Relaxed surfaces of ZrMo3B2C2 (Amm2)

Miller indices refer to the conventional cell with roughly a = 3.2 Å, b = 3.2 Å, c = 17.7 Å. A slab's termination, or an adsorbate's site, needn't be the most stable one. Unless it was free, the lattice is the bulk crystal's, which may come from another functional.

A (001) slab (4 B, 4 C, 6 Mo and 2 Zr atoms), relaxed in r2SCAN with the first 6 atoms held:
16
Lattice="3.1537 0 0 0 3.1819 0 0 0 30.3892" pbc="T T F"
Mo 1.577 1.591 11.948
Zr 0 0 14.05
C 1.577 1.591 14.122
C 0 0 16.282
Mo 1.577 1.591 16.267
Mo 0 0 18.301
C 0 1.591 7.481
Mo 1.577 0 7.711
Mo 0 1.591 9.551
B 1.577 0 10.256
B 0 0 11.3
B 1.577 1.591 19.03
B 0 1.591 20.083
Mo 1.577 0 20.703
Zr 0 1.591 22.765
C 1.577 0 22.923

A (111) slab (10 B, 10 C, 15 Mo and 5 Zr atoms), relaxed in r2SCAN with the first 12 atoms held:
40
Lattice="4.48 0 0 -1.13 8.8384 0 0 0 24.869" pbc="T T F"
Mo 0.04 3.653 10.611
B 2.28 4.377 10.703
B 1.17 5.247 11.944
Mo 3.41 5.906 12.028
Zr 1.17 7.991 12.294
C 3.41 8.063 12.303
Mo 0.06 1.352 12.575
C 2.3 1.367 12.577
Mo 2.3 3.369 12.833
B 0.06 4.093 12.925
B 3.43 4.963 14.166
Mo 1.19 5.622 14.25
B 1.121 5.787 7.636
Mo 3.357 6.431 7.731
C 3.366 8.528 7.683
Zr 1.128 8.575 7.771
C 2.253 1.928 8.069
Mo 0.019 1.792 8.332
B 0.046 4.566 8.387
Mo 2.26 3.89 8.518
B 3.405 5.552 9.757
Mo 1.131 6.202 9.839
C 1.145 8.348 10.008
Zr 3.388 8.207 10.058
C 0.043 1.608 10.347
Mo 2.279 1.614 10.377
Zr 3.427 7.656 14.511
C 1.188 7.766 14.61
C 0.07 1.044 14.777
Mo 2.318 1.067 14.77
Mo 0.101 3.088 14.967
B 2.306 3.805 15.089
Mo 3.457 5.346 16.391
B 1.17 4.699 16.507
Mo 0.11 0.775 16.774
Zr 1.205 7.446 16.829
C 3.447 7.394 16.872
Mo 2.348 2.795 17.035
C 2.347 0.807 17.074
B 0.103 3.447 17.195

A (110) slab (20 B, 20 C, 30 Mo and 10 Zr atoms), relaxed in r2SCAN:
80
Lattice="4.48 0 0 0 17.5342 0 0 0 25.0796" pbc="T T F"
C 3.379 8.792 7.379
C 1.147 6.522 7.47
Zr 1.138 8.736 7.465
B 3.376 3.884 7.666
Mo 1.145 4.553 7.744
Mo 3.389 10.857 7.669
B 1.145 11.499 7.654
Mo 3.387 6.607 7.766
C 2.227 17.524 8.444
B 4.437 2.72 8.486
C 4.474 15.263 8.539
Zr 4.466 17.474 8.492
B 2.21 12.628 8.55
Mo 2.241 2.094 8.681
Mo 4.477 13.264 8.76
Mo 2.23 15.349 8.82
C 1.12 8.675 9.703
B 1.102 3.786 9.792
Mo 3.375 4.511 9.835
Mo 1.118 6.544 9.799
C 3.35 6.568 9.78
Zr 3.36 8.818 9.778
Mo 1.13 10.828 9.8
B 3.338 11.475 9.791
C 4.448 17.444 10.736
Zr 2.206 0.022 10.816
Mo 4.454 2.083 10.827
C 2.202 15.301 10.84
B 2.209 2.729 10.851
B 4.454 12.531 10.883
Mo 2.215 13.233 10.878
Mo 4.445 15.296 10.867
B 3.331 3.754 11.993
Mo 1.101 4.494 11.985
C 1.105 6.53 12.003
Mo 3.339 6.535 11.994
C 3.339 8.671 12.028
Zr 1.099 8.758 12.024
Mo 3.343 10.848 11.996
B 1.085 11.505 12.02
Mo 2.187 2.08 13.083
B 4.445 2.738 13.06
B 2.199 12.521 13.087
Mo 4.43 13.261 13.095
Mo 2.191 15.302 13.086
C 4.426 15.297 13.076
C 2.191 17.439 13.051
Zr 4.431 17.525 13.055
B 1.076 3.764 14.197
Mo 3.315 4.466 14.202
Mo 1.086 6.529 14.213
C 3.328 6.534 14.239
B 3.322 11.496 14.229
C 1.082 8.677 14.343
Zr 3.325 8.789 14.264
Mo 1.076 10.85 14.253
Mo 2.155 13.278 15.244
Zr 2.17 0.051 15.302
Mo 4.4 2.061 15.28
B 2.192 2.708 15.288
B 4.428 12.553 15.288
C 2.181 15.335 15.3
Mo 4.412 15.312 15.28
C 4.41 17.442 15.377
Mo 1.053 4.497 16.32
Mo 3.3 6.581 16.259
Mo 3.289 10.861 16.399
B 3.32 3.861 16.529
C 1.056 6.496 16.54
Zr 1.065 8.706 16.587
C 3.303 8.757 16.636
B 1.093 11.487 16.593
Mo 4.386 13.32 17.335
Mo 2.144 15.374 17.314
Mo 2.141 2.09 17.411
B 4.385 2.731 17.425
B 2.155 12.651 17.414
C 4.383 15.289 17.609
Zr 4.393 17.503 17.615
C 2.151 0.025 17.701

A (113) slab (10 B, 10 C, 15 Mo and 5 Zr atoms), relaxed in r2SCAN with the first 14 atoms held:
40
Lattice="4.48 0 0 1.0901 9.3889 0 0 0 25.1486" pbc="T T F"
B 1.13 5.207 10.693
Mo 3.37 5.827 10.931
Mo 2.26 3.172 11.113
B 4.5 3.853 11.374
Zr 1.13 7.79 11.683
C 3.37 7.857 11.709
Mo 2.28 0.471 12.477
C 4.52 0.485 12.482
B 3.39 4.405 12.785
Mo 1.15 5.025 13.023
Mo 4.52 2.37 13.204
B 2.28 3.051 13.465
Zr 3.39 6.988 13.775
C 1.15 7.055 13.801
Zr 4.476 0.225 7.393
C 2.24 0.337 7.481
C 4.474 2.132 8.275
Mo 2.224 2.044 8.535
B 3.333 5.937 8.7
Mo 1.084 6.503 8.922
Mo 4.472 3.937 9.146
B 2.251 4.581 9.149
Zr 3.341 8.513 9.422
C 1.102 8.592 9.382
Mo 4.497 1.177 10.348
C 2.258 1.209 10.378
Mo 1.14 9.087 14.53
C 3.384 9.052 14.541
B 1.162 3.641 14.867
Mo 2.32 1.608 15.156
Mo 3.41 4.269 15.19
B 4.519 2.258 15.452
Zr 1.167 6.202 15.925
C 3.404 6.254 15.999
Mo 3.422 8.307 16.422
C 1.178 8.267 16.718
B 3.36 2.716 16.981
Mo 1.193 3.256 17.042
Mo 0.127 0.818 17.13
B 2.361 1.33 17.437
